Relaxed structures from a DFT study of a vacancy of P beside a vacancy of P across the layer in free-standing monolayer phosphorene

They can include metastable forms and reference structures, such as a clean host or a free molecule. Learned potentials proposed many of the starting structures, and made any amorphous part.

A slab (P142, charge -2, net moment 2 μB), relaxed in r2SCAN+rVV10:
142
Lattice="19.7268 0 0 0 27.5215 0 0 0 18" pbc="T T F"
P 4.915 2.673 7.944
P 8.215 2.693 7.94
P 11.512 2.693 7.943
P 14.811 2.673 7.948
P -0.001 4.121 7.945
P 3.269 4.14 7.913
P 6.558 4.145 7.931
P 13.169 4.145 7.934
P 16.457 4.14 7.916
P 9.864 4.159 7.926
P 1.644 7.266 7.904
P 4.932 7.28 7.895
P 8.217 7.291 7.897
P 11.509 7.291 7.898
P 14.794 7.28 7.896
P 18.082 7.265 7.905
P 0 8.736 7.904
P 3.282 8.744 7.901
P 16.444 8.743 7.902
P 6.572 8.76 7.899
P 9.863 8.759 7.901
P 13.154 8.76 7.899
P 1.642 11.884 7.909
P 4.929 11.887 7.909
P 8.218 11.889 7.911
P 11.508 11.889 7.911
P 14.798 11.887 7.909
P 18.085 11.884 7.909
P 0 13.356 7.924
P 3.284 13.356 7.924
P 6.573 13.358 7.924
P 9.863 13.359 7.925
P 13.154 13.358 7.924
P 16.443 13.356 7.924
P 1.552 25.631 7.894
P 18.177 25.637 7.897
P 1.625 2.64 8.045
P 18.1 2.64 8.049
P 1.642 16.488 7.96
P 4.928 16.482 7.96
P 8.218 16.477 7.959
P 11.509 16.477 7.959
P 14.8 16.482 7.96
P 18.085 16.488 7.96
P 6.575 17.947 7.97
P 9.864 17.944 7.969
P 13.153 17.947 7.97
P 0 17.959 7.966
P 3.287 17.955 7.968
P 16.44 17.955 7.968
P 1.646 21.08 7.977
P 4.921 21.067 7.99
P 8.215 21.057 7.989
P 11.513 21.057 7.989
P 14.807 21.068 7.989
P 18.082 21.08 7.977
P 0 22.547 7.966
P 6.572 22.527 7.977
P 9.864 22.519 7.983
P 13.156 22.527 7.978
P 3.289 22.552 7.985
P 16.439 22.553 7.986
P 8.211 25.64 7.969
P 11.518 25.64 7.971
P 4.88 25.67 7.965
P 14.849 25.674 7.969
P 3.183 27.094 7.961
P 6.556 27.102 7.965
P 9.864 27.1 7.964
P 13.172 27.103 7.969
P 16.545 27.099 7.969
P 1.627 24.876 9.947
P 18.102 24.877 9.948
P 3.182 0.427 10.034
P 6.554 0.421 10.035
P 9.862 0.424 10.042
P 13.171 0.422 10.039
P 16.544 0.43 10.043
P 4.877 1.852 10.03
P 8.209 1.885 10.03
P 11.516 1.885 10.033
P 14.847 1.854 10.036
P 0 4.98 10.017
P 3.288 4.975 9.995
P 6.57 5 10.004
P 9.863 5.008 10.001
P 13.155 5.001 10.007
P 16.438 4.976 9.998
P 1.646 6.448 9.997
P 18.081 6.448 9.998
P 4.92 6.459 9.984
P 8.214 6.47 9.986
P 11.512 6.471 9.987
P 14.807 6.46 9.986
P 0 9.568 9.992
P 3.287 9.572 9.99
P 6.574 9.58 9.988
P 9.863 9.583 9.989
P 13.152 9.58 9.989
P 16.44 9.572 9.991
P 1.642 11.039 9.991
P 4.927 11.045 9.991
P 8.218 11.05 9.993
P 11.508 11.05 9.993
P 14.799 11.045 9.991
P 18.085 11.039 9.992
P 0 14.165 10.022
P 3.284 14.164 10.022
P 6.573 14.163 10.021
P 9.864 14.162 10.021
P 13.154 14.163 10.021
P 16.443 14.164 10.022
P 1.642 15.636 10.04
P 4.929 15.633 10.039
P 8.219 15.631 10.038
P 11.509 15.631 10.038
P 14.798 15.633 10.039
P 18.085 15.636 10.04
P 0.001 23.395 10.043
P 4.916 24.842 10.049
P 1.551 1.89 10.1
P 18.175 1.895 10.106
P 0 18.78 10.059
P 3.283 18.773 10.061
P 6.573 18.756 10.064
P 9.864 18.757 10.062
P 13.155 18.757 10.064
P 16.445 18.773 10.061
P 4.933 20.236 10.075
P 8.218 20.225 10.073
P 11.51 20.225 10.073
P 14.795 20.236 10.074
P 1.645 20.251 10.066
P 18.082 20.251 10.065
P 3.27 23.375 10.072
P 6.558 23.37 10.055
P 9.864 23.356 10.063
P 13.17 23.37 10.056
P 16.459 23.376 10.072
P 8.215 24.822 10.056
P 11.512 24.822 10.057
P 14.812 24.843 10.051

A slab (P142, charge -2), relaxed in r2SCAN+rVV10:
142
Lattice="19.7268 0 0 0 27.5215 0 0 0 18" pbc="T T F"
P 8.213 21.052 7.945
P 11.514 21.053 7.945
P 6.571 22.527 7.925
P 9.863 22.516 7.928
P 13.155 22.527 7.924
P 0 22.579 7.942
P 3.282 22.567 7.945
P 16.444 22.568 7.946
P 1.519 25.724 7.919
P 4.891 25.679 7.901
P 8.212 25.655 7.919
P 11.514 25.656 7.919
P 14.836 25.681 7.901
P 18.204 25.724 7.919
P 3.202 27.12 7.939
P 6.56 27.118 7.929
P 9.863 27.118 7.928
P 13.166 27.119 7.93
P 16.524 27.123 7.942
P 1.633 2.62 8.017
P 18.094 2.619 8.018
P 4.922 2.681 7.975
P 8.218 2.71 7.961
P 11.509 2.71 7.96
P 14.804 2.682 7.975
P 0 4.098 7.961
P 3.269 4.136 7.952
P 16.458 4.137 7.954
P 6.558 4.159 7.982
P 9.863 4.178 7.975
P 13.168 4.159 7.982
P 1.644 7.261 7.988
P 4.931 7.277 7.989
P 8.217 7.293 7.994
P 11.51 7.293 7.994
P 14.795 7.277 7.989
P 18.083 7.261 7.988
P 0 8.73 8.002
P 3.281 8.738 8.002
P 16.445 8.738 8.002
P 6.569 8.757 8.005
P 9.863 8.76 8.007
P 13.158 8.757 8.005
P 1.642 11.871 8.006
P 4.927 11.873 8.009
P 8.217 11.875 8.012
P 11.509 11.875 8.012
P 14.799 11.873 8.009
P 18.085 11.871 8.006
P 0 13.342 8.007
P 3.284 13.343 8.008
P 6.572 13.343 8.009
P 9.863 13.343 8.009
P 13.155 13.343 8.009
P 16.443 13.342 8.007
P 1.64 16.478 7.994
P 4.924 16.47 7.991
P 8.216 16.463 7.988
P 11.51 16.463 7.987
P 14.803 16.47 7.991
P 18.086 16.478 7.994
P 3.285 17.946 7.976
P 6.572 17.934 7.974
P 9.863 17.93 7.972
P 13.154 17.934 7.973
P 16.442 17.945 7.976
P 0 17.95 7.976
P 1.636 21.1 7.952
P 4.911 21.077 7.953
P 14.816 21.078 7.952
P 18.09 21.101 7.951
P 1.631 24.915 9.946
P 18.095 24.915 9.947
P 3.202 0.395 10.008
P 6.561 0.399 10.016
P 9.863 0.399 10.018
P 13.165 0.4 10.017
P 16.523 0.398 10.011
P 1.522 1.792 10.037
P 18.206 1.791 10.038
P 8.213 1.86 10.034
P 11.513 1.861 10.034
P 3.283 4.937 10.048
P 16.444 4.938 10.05
P 8.217 20.246 10.04
P 11.51 20.246 10.039
P 1.644 20.279 10.044
P 4.931 20.263 10.046
P 14.796 20.263 10.045
P 18.082 20.279 10.044
P 0 23.436 10.021
P 3.268 23.401 10.028
P 6.559 23.377 10
P 9.863 23.359 10.006
P 13.168 23.377 9.999
P 16.458 23.402 10.028
P 8.217 24.825 10.001
P 11.509 24.825 10.001
P 4.922 24.854 9.988
P 14.804 24.854 9.987
P 4.89 1.835 10.054
P 14.835 1.837 10.054
P 0 4.926 10.054
P 6.571 4.977 10.07
P 9.863 4.988 10.066
P 13.155 4.977 10.07
P 1.636 6.404 10.066
P 4.911 6.427 10.067
P 14.815 6.427 10.067
P 18.091 6.404 10.066
P 8.213 6.451 10.074
P 11.514 6.451 10.074
P 0 9.559 10.093
P 3.285 9.563 10.093
P 6.572 9.575 10.096
P 9.863 9.579 10.097
P 13.154 9.575 10.096
P 16.442 9.564 10.094
P 1.64 11.032 10.093
P 4.924 11.04 10.095
P 8.217 11.047 10.099
P 11.51 11.047 10.099
P 14.803 11.04 10.096
P 18.086 11.032 10.092
P 0 14.184 10.093
P 3.284 14.184 10.092
P 6.572 14.183 10.092
P 9.863 14.183 10.091
P 13.155 14.183 10.091
P 16.443 14.184 10.092
P 1.642 15.656 10.087
P 4.928 15.654 10.085
P 8.217 15.652 10.082
P 11.509 15.653 10.082
P 14.799 15.654 10.084
P 18.085 15.656 10.087
P 0 18.809 10.054
P 3.281 18.8 10.055
P 6.569 18.782 10.052
P 9.863 18.779 10.05
P 13.158 18.782 10.052
P 16.445 18.8 10.055

A slab (P142, charge -2), relaxed in r2SCAN+rVV10:
142
Lattice="19.7268 0 0 0 27.5215 0 0 0 18" pbc="T T F"
P 14.763 2.781 7.558
P 16.44 4.233 7.607
P 8.183 2.702 7.736
P 11.485 2.746 7.664
P 9.817 4.187 7.705
P 13.117 4.237 7.673
P 8.205 7.32 7.739
P 11.497 7.324 7.727
P 14.778 7.314 7.704
P 18.075 7.289 7.723
P 13.14 8.794 7.737
P 16.435 8.772 7.73
P 9.794 27.018 7.747
P 13.078 27.012 7.652
P 4.884 2.674 7.844
P 18.088 2.723 7.8
P 3.244 4.148 7.817
P 6.521 4.146 7.771
P 0.046 4.165 7.771
P 1.644 7.27 7.772
P 4.928 7.296 7.76
P 0.004 8.748 7.764
P 3.277 8.754 7.777
P 6.561 8.786 7.765
P 9.851 8.787 7.757
P 1.648 11.881 7.783
P 4.936 11.891 7.789
P 8.225 11.896 7.785
P 11.51 11.896 7.776
P 14.799 11.89 7.77
P 18.089 11.884 7.773
P 0.006 13.353 7.805
P 3.289 13.355 7.811
P 6.58 13.363 7.806
P 9.869 13.368 7.798
P 13.157 13.363 7.793
P 16.447 13.356 7.793
P 4.954 16.467 7.85
P 8.243 16.484 7.844
P 11.528 16.492 7.836
P 14.807 16.481 7.829
P 18.098 16.477 7.842
P 13.173 17.961 7.844
P 11.434 25.514 7.759
P 1.658 16.475 7.854
P 0.015 17.947 7.881
P 3.311 17.937 7.885
P 6.593 17.945 7.87
P 16.454 17.946 7.857
P 9.884 17.96 7.855
P 8.225 21.067 7.922
P 11.546 21.109 7.885
P 14.853 21.109 7.887
P 9.865 22.543 7.901
P 13.206 22.576 7.885
P 16.508 22.581 7.893
P 8.102 25.585 7.881
P 14.938 25.837 7.932
P 6.41 27.036 7.902
P 1.622 2.636 8.021
P 1.686 21.02 7.959
P 4.941 21.056 7.968
P 18.122 21.072 7.951
P 3.297 22.52 8.03
P 6.574 22.531 7.961
P 0.061 22.505 8.097
P 4.702 25.611 8.076
P 16.147 0.199 8.326
P 2.988 27.062 8.267
P 1.388 25.506 8.452
P 18.891 26.054 8.463
P 14.942 1.653 9.515
P 13.116 0.406 9.655
P 11.512 1.9 9.735
P 16.409 4.967 9.72
P 9.878 0.427 9.794
P 8.227 1.87 9.815
P 6.563 5.007 9.844
P 9.849 5.008 9.794
P 13.142 4.998 9.773
P 19.706 4.991 9.847
P 18.05 6.445 9.801
P 4.916 6.47 9.847
P 8.206 6.473 9.816
P 11.496 6.47 9.805
P 14.79 6.462 9.775
P 13.148 9.582 9.838
P 16.434 9.564 9.833
P 14.799 11.042 9.849
P 17.75 0.008 9.862
P 6.552 0.44 9.928
P 4.925 1.908 9.95
P 18.033 2.119 9.889
P 3.279 4.988 9.891
P 1.63 6.46 9.87
P 3.288 9.574 9.869
P 6.577 9.588 9.861
P 9.862 9.589 9.853
P 19.722 9.562 9.858
P 1.638 11.035 9.866
P 18.08 11.031 9.853
P 4.928 11.05 9.871
P 8.22 11.059 9.867
P 11.509 11.056 9.857
P 0.006 14.149 9.907
P 3.297 14.15 9.911
P 6.594 14.156 9.906
P 9.881 14.165 9.897
P 13.161 14.161 9.892
P 16.444 14.153 9.894
P 1.651 15.618 9.93
P 4.945 15.618 9.927
P 8.236 15.63 9.921
P 11.524 15.636 9.913
P 14.805 15.627 9.908
P 18.09 15.619 9.918
P 13.18 18.781 9.937
P 11.526 24.857 9.898
P 0.003 18.719 9.989
P 3.323 18.691 9.997
P 6.613 18.719 9.977
P 16.435 18.731 9.961
P 9.906 18.769 9.95
P 1.677 20.156 10.025
P 4.96 20.174 10.035
P 8.242 20.212 9.994
P 14.829 20.241 9.966
P 18.081 20.189 10.011
P 11.54 20.251 9.96
P 9.888 23.376 9.98
P 13.217 23.428 9.96
P 16.504 23.446 9.955
P 8.224 24.836 9.991
P 14.856 24.931 9.982
P 1.491 1.939 10.11
P 6.602 23.345 10.055
P 4.916 24.774 10.142
P 3.167 0.61 10.218
P 3.361 23.209 10.175
P 18.299 24.705 10.205
P 0.029 23.066 10.268
P 1.646 24.567 10.442

A slab (P142, charge -2), relaxed in HSE06:
142
Lattice="19.7035 0 0 0 27.4992 0 0 0 18" pbc="T T F"
P 14.748 2.744 7.513
P 16.421 4.2 7.502
P 11.471 2.721 7.604
P 9.807 4.164 7.619
P 13.105 4.204 7.59
P 1.643 7.256 7.643
P 4.926 7.289 7.632
P 8.197 7.312 7.612
P 11.484 7.312 7.601
P 14.761 7.302 7.575
P 18.055 7.276 7.594
P 0.006 8.736 7.627
P 3.272 8.744 7.643
P 6.556 8.779 7.633
P 9.841 8.778 7.625
P 13.126 8.782 7.606
P 16.418 8.759 7.596
P 13.052 26.966 7.641
P 8.173 2.684 7.675
P 18.064 2.698 7.722
P 0.046 4.139 7.668
P 3.251 4.148 7.716
P 6.518 4.131 7.682
P 1.645 11.886 7.673
P 4.93 11.895 7.678
P 8.216 11.901 7.675
P 11.497 11.901 7.668
P 14.781 11.896 7.661
P 18.066 11.889 7.663
P 0.006 13.357 7.715
P 3.284 13.359 7.72
P 6.571 13.366 7.717
P 9.857 13.372 7.711
P 13.141 13.367 7.707
P 16.427 13.361 7.705
P 9.77 26.977 7.748
P 4.88 2.665 7.774
P 1.653 16.48 7.823
P 4.944 16.472 7.818
P 8.23 16.487 7.812
P 11.511 16.496 7.806
P 14.787 16.486 7.799
P 18.073 16.482 7.811
P 13.154 17.963 7.84
P 11.41 25.475 7.776
P 1.637 2.633 7.943
P 3.303 17.941 7.88
P 6.582 17.947 7.865
P 0.012 17.95 7.875
P 9.868 17.961 7.851
P 16.431 17.95 7.853
P 11.525 21.094 7.919
P 14.831 21.097 7.923
P 9.846 22.526 7.941
P 13.183 22.558 7.924
P 16.485 22.565 7.937
P 8.079 25.549 7.908
P 14.911 25.799 7.943
P 6.387 26.998 7.914
P 1.679 21.01 8
P 4.927 21.044 8.007
P 8.207 21.053 7.958
P 18.098 21.06 7.99
P 6.559 22.516 8.007
P 0.057 22.492 8.143
P 3.287 22.508 8.083
P 4.68 25.579 8.12
P 16.129 0.181 8.308
P 2.966 27.031 8.29
P 1.386 25.469 8.514
P 18.872 26.022 8.497
P 14.936 1.648 9.48
P 13.093 0.412 9.619
P 16.393 4.966 9.591
P 14.778 6.462 9.64
P 11.494 1.909 9.678
P 6.556 5.02 9.731
P 9.839 5.017 9.682
P 13.126 5.007 9.662
P 19.683 4.985 9.722
P 18.032 6.443 9.663
P 1.624 6.459 9.733
P 4.911 6.482 9.713
P 8.199 6.482 9.684
P 11.484 6.477 9.673
P 16.416 9.547 9.687
P 19.699 9.544 9.71
P 3.284 9.556 9.724
P 6.57 9.573 9.718
P 9.851 9.573 9.711
P 13.134 9.565 9.695
P 1.635 11.016 9.732
P 4.921 11.032 9.738
P 8.211 11.042 9.735
P 11.497 11.037 9.727
P 14.783 11.023 9.717
P 18.059 11.012 9.718
P 17.73 0.016 9.842
P 9.858 0.441 9.765
P 8.213 1.89 9.76
P 17.959 2.141 9.815
P 3.279 4.997 9.77
P 0.004 14.118 9.816
P 3.292 14.118 9.821
P 6.584 14.125 9.818
P 9.868 14.134 9.811
P 13.144 14.13 9.806
P 16.424 14.123 9.806
P 14.787 15.596 9.849
P 6.536 0.469 9.906
P 4.917 1.945 9.887
P 1.648 15.584 9.867
P 4.937 15.585 9.866
P 8.224 15.597 9.86
P 11.509 15.604 9.854
P 18.067 15.588 9.857
P 9.889 18.737 9.946
P 13.16 18.752 9.934
P 11.504 24.847 9.912
P 1.5 2.01 10.043
P -0.002 18.687 9.984
P 3.314 18.661 9.993
P 6.601 18.689 9.972
P 16.411 18.702 9.956
P 1.668 20.125 10.043
P 8.227 20.18 10.009
P 11.521 20.22 9.974
P 14.807 20.212 9.98
P 18.057 20.159 10.03
P 9.871 23.364 10.007
P 13.193 23.418 9.984
P 16.474 23.436 9.985
P 8.207 24.821 10.013
P 14.826 24.92 9.994
P 4.949 20.142 10.051
P 6.589 23.329 10.089
P 3.16 0.661 10.197
P 3.354 23.182 10.22
P 18.276 24.69 10.233
P 4.902 24.753 10.179
P 0.018 23.043 10.304
P 1.636 24.536 10.498

A slab (P142), relaxed in HSE06:
142
Lattice="19.7035 0 0 0 27.4992 0 0 0 18" pbc="T T F"
P 19.684 4.309 7.536
P 18.203 2.674 7.71
P 1.597 2.824 7.701
P 3.302 4.219 7.716
P 1.646 7.327 7.658
P 4.931 7.3 7.689
P 8.201 7.255 7.731
P 14.768 7.253 7.711
P 18.029 7.307 7.67
P 9.851 8.714 7.723
P 13.118 8.71 7.718
P 3.299 8.788 7.66
P 6.584 8.754 7.696
P 16.378 8.762 7.673
P 19.682 8.774 7.655
P 1.642 11.894 7.694
P 4.934 11.891 7.704
P 8.218 11.881 7.714
P 11.493 11.874 7.716
P 14.768 11.883 7.71
P 18.055 11.891 7.696
P 9.859 13.35 7.738
P 3.29 13.361 7.727
P 6.581 13.357 7.733
P 13.127 13.351 7.735
P 16.409 13.355 7.728
P 19.7 13.361 7.724
P 14.752 2.643 7.835
P 6.518 4.081 7.835
P 13.11 4.128 7.83
P 16.451 4.052 7.798
P 11.482 7.236 7.756
P 1.653 16.471 7.811
P 4.95 16.469 7.809
P 8.232 16.487 7.811
P 11.499 16.492 7.81
P 14.77 16.478 7.801
P 18.062 16.471 7.805
P 9.864 17.967 7.849
P 13.14 17.96 7.843
P 4.837 2.65 7.859
P 8.154 2.613 7.919
P 11.476 2.637 7.916
P 9.808 4.08 7.857
P 0.005 17.936 7.862
P 3.305 17.932 7.864
P 6.586 17.948 7.855
P 16.418 17.939 7.85
P 14.791 21.091 7.933
P 1.678 20.983 7.973
P 18.072 21.021 7.981
P 4.946 21.053 7.991
P 8.219 21.114 7.97
P 11.517 21.149 7.953
P 16.461 22.536 7.965
P 6.555 22.557 8.024
P 9.853 22.595 8.007
P 13.184 22.601 7.987
P 8.101 25.645 8.039
P 11.489 25.624 8.013
P 6.359 27.068 8.041
P 9.798 27.099 8.005
P 13.152 27.117 8.034
P 3.283 22.491 8.075
P 4.67 25.596 8.135
P 2.858 26.965 8.144
P 0.038 22.44 8.153
P 15.036 25.926 8.239
P 1.335 25.338 8.439
P 18.821 25.874 8.481
P 16.233 0.295 8.696
P 19.698 5.075 9.639
P 1.627 6.537 9.739
P 3.282 9.584 9.745
P 19.696 9.577 9.739
P 18.779 1.986 9.789
P 1.375 2.263 9.837
P 16.447 4.982 9.826
P 3.259 5.064 9.782
P 14.798 6.448 9.798
P 4.907 6.519 9.782
P 8.181 6.469 9.824
P 18.043 6.504 9.751
P 6.567 9.579 9.772
P 9.847 9.566 9.789
P 13.134 9.563 9.784
P 16.41 9.575 9.754
P 1.635 11.045 9.758
P 4.927 11.049 9.772
P 8.212 11.042 9.785
P 11.492 11.029 9.786
P 14.768 11.039 9.779
P 18.053 11.041 9.761
P 0 14.128 9.822
P 3.293 14.129 9.824
P 6.584 14.132 9.828
P 9.862 14.137 9.83
P 13.133 14.136 9.827
P 16.414 14.133 9.823
P 14.942 1.711 9.871
P 6.52 5.021 9.864
P 9.822 4.998 9.892
P 13.138 4.997 9.874
P 11.478 6.46 9.852
P 1.647 15.593 9.863
P 4.939 15.594 9.864
P 8.223 15.605 9.865
P 11.498 15.61 9.864
P 14.774 15.602 9.857
P 18.06 15.595 9.859
P 9.879 18.75 9.944
P 13.14 18.742 9.939
P 4.683 1.934 9.975
P 8.091 1.888 10.027
P 11.455 1.932 10.033
P 3.322 18.651 9.976
P 6.607 18.698 9.959
P 16.394 18.678 9.956
P 19.701 18.664 9.971
P 1.669 20.104 10.018
P 4.95 20.142 10.032
P 18.047 20.126 10.021
P 8.223 20.197 10.008
P 11.514 20.225 9.99
P 14.792 20.192 9.985
P 16.464 23.304 10.048
P 18.068 27.393 9.992
P 9.79 0.442 10.072
P 13.12 0.45 10.083
P 6.364 0.453 10.082
P 2.877 0.567 10.069
P 6.561 23.351 10.116
P 9.857 23.382 10.095
P 13.2 23.402 10.077
P 8.186 24.842 10.117
P 11.519 24.847 10.096
P 3.345 23.147 10.216
P 4.854 24.754 10.198
P 14.883 24.847 10.198
P 0.04 22.955 10.326
P 18.253 24.546 10.268
P 1.62 24.492 10.464

A slab (P142, charge -1, net moment 1 μB), relaxed in HSE06:
142
Lattice="19.7035 0 0 0 27.4992 0 0 0 18" pbc="T T F"
P 19.691 4.319 7.551
P 18.201 2.694 7.713
P 1.599 2.831 7.722
P 3.302 4.225 7.735
P 1.648 7.328 7.685
P 4.928 7.302 7.716
P 14.772 7.259 7.738
P 18.032 7.311 7.697
P 9.849 8.718 7.746
P 13.12 8.714 7.742
P 3.298 8.789 7.686
P 6.58 8.756 7.72
P 16.383 8.767 7.701
P 19.686 8.775 7.682
P 1.645 11.889 7.71
P 4.933 11.885 7.718
P 8.216 11.876 7.727
P 11.494 11.871 7.73
P 14.773 11.877 7.728
P 18.06 11.886 7.714
P 6.579 13.35 7.738
P 9.858 13.344 7.743
P 13.131 13.344 7.743
P 16.414 13.35 7.739
P 0 13.354 7.734
P 3.291 13.355 7.734
P 14.753 2.661 7.831
P 6.516 4.088 7.849
P 13.107 4.141 7.839
P 16.451 4.074 7.803
P 11.482 7.243 7.781
P 8.198 7.26 7.755
P 1.656 16.464 7.804
P 4.95 16.463 7.8
P 8.232 16.48 7.802
P 11.501 16.487 7.802
P 14.775 16.471 7.797
P 18.067 16.465 7.801
P 6.586 17.941 7.842
P 16.423 17.932 7.843
P 9.865 17.959 7.836
P 13.144 17.952 7.834
P 8.152 2.621 7.93
P 11.474 2.648 7.92
P 4.836 2.656 7.875
P 9.805 4.088 7.868
P 0.01 17.929 7.854
P 3.306 17.926 7.853
P 11.518 21.144 7.935
P 14.796 21.085 7.919
P 1.683 20.977 7.957
P 4.948 21.048 7.972
P 18.079 21.016 7.965
P 8.219 21.108 7.952
P 16.466 22.53 7.951
P 6.556 22.551 8.007
P 9.854 22.588 7.989
P 13.187 22.593 7.971
P 8.102 25.646 8.026
P 11.489 25.625 7.999
P 6.363 27.07 8.036
P 9.798 27.099 7.996
P 13.152 27.117 8.025
P 0.044 22.434 8.137
P 3.287 22.485 8.059
P 4.676 25.596 8.124
P 2.867 26.968 8.14
P 15.037 25.929 8.227
P 1.344 25.339 8.419
P 18.834 25.879 8.464
P 16.236 0.297 8.682
P -0.001 5.071 9.668
P 18.783 1.988 9.796
P 16.448 4.984 9.843
P 3.258 5.062 9.813
P 14.798 6.449 9.827
P 1.627 6.536 9.777
P 4.904 6.516 9.817
P 18.05 6.501 9.784
P 3.282 9.587 9.78
P 6.566 9.584 9.802
P 9.845 9.572 9.816
P 13.134 9.569 9.811
P 16.414 9.58 9.786
P 19.701 9.58 9.773
P 1.638 11.05 9.789
P 8.211 11.048 9.808
P 11.491 11.034 9.808
P 14.771 11.044 9.805
P 18.058 11.044 9.79
P 4.926 11.052 9.8
P 0.005 14.131 9.838
P 3.294 14.131 9.838
P 6.584 14.136 9.837
P 9.862 14.14 9.837
P 13.135 14.14 9.836
P 16.419 14.136 9.836
P 14.945 1.711 9.86
P 1.371 2.262 9.866
P 6.519 5.021 9.888
P 9.821 4.999 9.911
P 13.139 4.998 9.89
P 8.18 6.469 9.852
P 11.477 6.459 9.879
P 1.65 15.596 9.87
P 4.939 15.596 9.868
P 8.223 15.607 9.865
P 11.499 15.612 9.864
P 14.778 15.604 9.861
P 18.066 15.597 9.866
P 9.88 18.747 9.935
P 13.142 18.741 9.932
P 4.687 1.93 9.995
P 8.094 1.884 10.039
P 11.457 1.931 10.037
P 3.325 18.649 9.974
P 0.004 18.663 9.97
P 6.607 18.696 9.953
P 16.399 18.677 9.952
P 1.673 20.103 10.012
P 4.951 20.14 10.022
P 18.052 20.124 10.011
P 8.225 20.193 9.997
P 11.515 20.221 9.977
P 14.796 20.19 9.975
P 16.471 23.301 10.036
P 18.074 27.395 9.976
P 6.369 0.45 10.085
P 9.794 0.439 10.07
P 13.123 0.451 10.075
P 2.882 0.565 10.075
P 6.564 23.344 10.107
P 9.859 23.376 10.082
P 13.202 23.397 10.064
P 8.188 24.835 10.106
P 11.52 24.84 10.082
P 3.349 23.141 10.207
P 4.858 24.746 10.19
P 14.886 24.841 10.184
P 0.046 22.954 10.316
P 18.26 24.544 10.255
P 1.627 24.488 10.449

A slab (P142, charge -2, net moment 2 μB), relaxed in HSE06:
142
Lattice="19.7035 0 0 0 27.4992 0 0 0 18" pbc="T T F"
P 3.269 4.158 7.941
P 16.434 4.158 7.942
P 4.929 7.277 7.942
P 8.208 7.286 7.944
P 11.496 7.286 7.944
P 14.775 7.277 7.943
P 0 8.731 7.95
P 3.28 8.738 7.947
P 16.424 8.738 7.948
P 6.566 8.755 7.946
P 9.852 8.753 7.948
P 13.138 8.754 7.946
P 1.641 11.868 7.946
P 4.924 11.87 7.946
P 8.209 11.873 7.947
P 11.495 11.873 7.947
P 14.78 11.87 7.946
P 18.063 11.868 7.946
P 1.551 25.586 7.888
P 18.153 25.586 7.889
P 4.905 2.682 7.965
P 8.205 2.697 7.966
P 11.5 2.697 7.966
P 14.798 2.682 7.966
P 0 4.142 7.968
P 6.55 4.149 7.966
P 13.154 4.148 7.967
P 9.852 4.16 7.96
P 1.643 7.262 7.951
P 18.06 7.262 7.952
P 0 13.338 7.952
P 3.281 13.339 7.951
P 6.566 13.34 7.951
P 9.852 13.341 7.951
P 13.138 13.34 7.952
P 16.423 13.338 7.952
P 1.64 16.467 7.963
P 4.922 16.46 7.962
P 8.209 16.454 7.961
P 11.495 16.455 7.961
P 14.782 16.46 7.963
P 18.064 16.467 7.963
P 0 17.938 7.961
P 3.284 17.933 7.962
P 6.568 17.925 7.962
P 9.852 17.922 7.961
P 13.136 17.925 7.963
P 16.42 17.933 7.962
P 4.916 21.047 7.971
P 8.205 21.04 7.971
P 11.499 21.04 7.971
P 14.788 21.047 7.972
P 1.645 21.06 7.96
P 18.059 21.06 7.96
P 0 22.527 7.956
P 3.286 22.532 7.973
P 6.563 22.509 7.96
P 9.852 22.503 7.965
P 13.141 22.509 7.961
P 16.418 22.532 7.974
P 8.198 25.627 7.961
P 11.506 25.627 7.961
P 4.862 25.657 7.965
P 14.842 25.657 7.966
P 3.163 27.075 7.967
P 6.541 27.086 7.968
P 9.852 27.086 7.963
P 13.162 27.086 7.969
P 16.541 27.076 7.969
P 1.626 2.663 8.061
P 18.077 2.663 8.062
P 1.626 24.834 9.936
P 18.078 24.834 9.937
P 3.163 0.425 10.032
P 6.541 0.414 10.031
P 9.852 0.415 10.037
P 13.162 0.414 10.033
P 16.541 0.425 10.034
P 4.862 1.843 10.033
P 14.841 1.843 10.035
P 8.198 1.874 10.037
P 11.506 1.874 10.038
P 0 4.975 10.038
P 3.286 4.969 10.019
P 6.563 4.993 10.032
P 9.852 4.999 10.027
P 13.141 4.993 10.033
P 16.418 4.969 10.02
P 1.645 6.442 10.03
P 18.059 6.442 10.03
P 4.916 6.454 10.017
P 8.205 6.461 10.018
P 11.499 6.461 10.019
P 14.788 6.454 10.018
P 0 9.563 10.023
P 3.284 9.567 10.022
P 6.568 9.576 10.021
P 9.852 9.579 10.023
P 13.136 9.576 10.022
P 16.42 9.567 10.022
P 1.64 11.034 10.019
P 4.922 11.04 10.02
P 8.209 11.046 10.021
P 11.495 11.046 10.021
P 14.782 11.041 10.02
P 18.064 11.034 10.02
P 0 14.161 10.03
P 3.281 14.16 10.029
P 6.566 14.159 10.029
P 9.852 14.158 10.029
P 13.138 14.159 10.03
P 16.423 14.16 10.03
P 1.641 15.631 10.036
P 4.924 15.629 10.035
P 8.209 15.626 10.034
P 11.495 15.626 10.034
P 14.78 15.628 10.036
P 18.063 15.631 10.036
P 6.566 18.743 10.039
P 9.852 18.745 10.037
P 13.138 18.743 10.04
P 0 18.767 10.036
P 3.28 18.76 10.038
P 16.424 18.759 10.039
P 1.644 20.236 10.037
P 4.929 20.221 10.045
P 8.208 20.211 10.044
P 11.496 20.211 10.044
P 14.775 20.221 10.046
P 18.06 20.236 10.037
P 6.55 23.349 10.027
P 9.852 23.337 10.034
P 13.154 23.349 10.028
P 0 23.356 10.027
P 4.906 24.815 10.032
P 8.204 24.801 10.031
P 11.499 24.8 10.032
P 14.798 24.815 10.033
P 1.551 1.915 10.111
P 18.153 1.915 10.112
P 3.27 23.339 10.053
P 16.434 23.339 10.053
